Relaxed point defects in MgHf3N (Cmcm)

Each is one defect in a periodic cell, named by the atoms that it adds and removes. Nearby atoms may have rearranged, and its site needn't be the most stable one. Unless it was free, the lattice is the bulk crystal's, which may come from another functional.

One N vacancy (Hf36Mg12N11), relaxed in r2SCAN:
59
Lattice="-9.7925 0 0 4.8963 5.9223 9.1859 0 23.689 18.3717" pbc="T T T"
N -6.5 0 0
N -3.293 0 0
N -8.169 5.916 4.595
N -1.623 5.916 4.595
Hf -6.531 4.452 4.836
Hf -3.262 4.452 4.836
Hf 0 4.452 4.858
Hf -4.896 6.224 6.873
Hf -1.675 6.213 6.895
Hf 1.675 6.213 6.895
Mg -6.521 8.844 6.878
Mg -3.272 8.844 6.878
Mg 0 8.83 6.88
Hf -8.156 10.383 8.914
Hf -4.896 10.377 8.922
Hf -1.636 10.383 8.914
N -6.522 11.845 9.186
N -3.271 11.845 9.186
N 0 11.845 9.186
Hf -3.249 7.388 9.445
Hf 0 7.385 9.447
Hf 3.249 7.388 9.445
Mg -4.896 8.904 11.48
Mg -1.638 8.915 11.474
Mg 1.638 8.915 11.474
Hf -6.528 11.525 11.483
Hf -3.265 11.525 11.483
Hf 0 11.533 11.476
Hf -4.896 13.295 13.505
Hf -1.633 13.298 13.52
Hf 1.633 13.298 13.52
N 0 11.834 13.761
N -4.896 17.778 13.797
Hf -6.53 16.313 14.038
Hf -3.263 16.313 14.038
Hf 0 16.317 14.052
Hf -4.896 18.079 16.081
Hf -1.631 18.086 16.075
Hf 1.631 18.086 16.075
Mg -6.534 20.696 16.084
Mg -3.259 20.696 16.084
Mg 0 20.708 16.077
Hf -8.145 22.223 18.112
Hf -4.896 22.227 18.111
Hf -1.647 22.223 18.112
Hf -3.26 19.229 18.644
Hf 0 19.234 18.636
Hf 3.26 19.229 18.644
Mg -4.896 20.781 20.678
Mg -1.624 20.768 20.679
Mg 1.624 20.768 20.679
Hf -6.571 23.398 20.663
Hf -3.222 23.398 20.663
Hf 0 23.388 20.684
Hf -4.896 25.16 22.7
Hf -1.635 25.16 22.722
Hf 1.635 25.16 22.722
N -3.273 23.695 22.962
N 3.273 23.695 22.962
